Relaxed surfaces of Sc3Ni13B2 (P6/mmm)

Miller indices refer to the conventional cell with roughly a = 4.7 Å, c = 10.7 Å. A slab's termination, or an adsorbate's site, needn't be the most stable one. Unless it was free, the lattice is the bulk crystal's, which may come from another functional.

A (0001) slab (4 B, 26 Ni and 6 Sc atoms, net moment 0.3 μB), relaxed in RPBE with the first 21 atoms held:
36
Lattice="4.8682 0 0 -2.4341 4.2159 0 0 0 34.7867" pbc="T T F"
Sc 0 0 11.331
Ni 2.434 1.405 11.418
Ni 0 2.811 11.418
Ni 2.434 0 13.46
Ni -1.217 2.108 13.46
Ni 1.217 2.108 13.46
Sc 0 0 14.916
B 2.434 1.405 14.916
B 0 2.811 14.916
Ni 2.434 0 16.372
Ni -1.217 2.108 16.372
Ni 1.217 2.108 16.372
Ni 2.434 1.405 18.414
Ni 0 2.811 18.414
Sc 0 0 18.501
Ni 2.434 0 20.399
Ni -1.217 2.108 20.399
Ni 1.217 2.108 20.399
Sc 0 0 22.296
Ni 2.434 1.405 22.383
Ni 0 2.811 22.383
Ni 2.434 1.405 7.421
Ni 0 2.811 7.421
Sc 0 0 7.884
Ni 2.434 0 9.417
Ni -1.217 2.108 9.417
Ni 1.217 2.108 9.417
Ni 2.434 0 24.41
Ni -1.217 2.108 24.41
Ni 1.217 2.108 24.41
Sc 0 0 25.932
B 2.434 1.405 25.897
B 0 2.811 25.897
Ni 2.434 0 27.314
Ni -1.217 2.108 27.314
Ni 1.217 2.108 27.314

A (0001) slab with N added as an adsorbate (4 B, 1 N, 26 Ni and 6 Sc atoms, net moment 2.2 μB), relaxed in RPBE with the first 30 atoms held:
37
Lattice="4.8682 0 0 -2.4341 4.2159 0 0 0 34.7867" pbc="T T F"
Ni 2.434 0 6.223
Ni -1.217 2.108 6.223
Ni 1.217 2.108 6.223
Sc 0 0 7.605
B 2.434 1.405 7.639
B 0 2.811 7.639
Ni 2.434 0 9.127
Ni -1.217 2.108 9.127
Ni 1.217 2.108 9.127
Sc 0 0 11.241
Ni 2.434 1.405 11.154
Ni 0 2.811 11.154
Ni 2.434 0 13.138
Ni -1.217 2.108 13.138
Ni 1.217 2.108 13.138
Sc 0 0 15.035
Ni 2.434 1.405 15.122
Ni 0 2.811 15.122
Ni 2.434 0 17.164
Ni -1.217 2.108 17.164
Ni 1.217 2.108 17.164
Sc 0 0 18.62
B 2.434 1.405 18.62
B 0 2.811 18.62
Ni 2.434 0 20.076
Ni -1.217 2.108 20.076
Ni 1.217 2.108 20.076
Ni 2.434 1.405 22.118
Ni 0 2.811 22.118
Sc 0 0 22.206
Ni -1.202 2.082 24.064
Ni 1.231 2.083 24.143
Ni 0.014 4.192 24.143
Sc -2.393 4.144 25.71
Ni 2.53 1.385 26.181
Ni -0.031 2.717 26.181
N -0.779 1.35 26.989
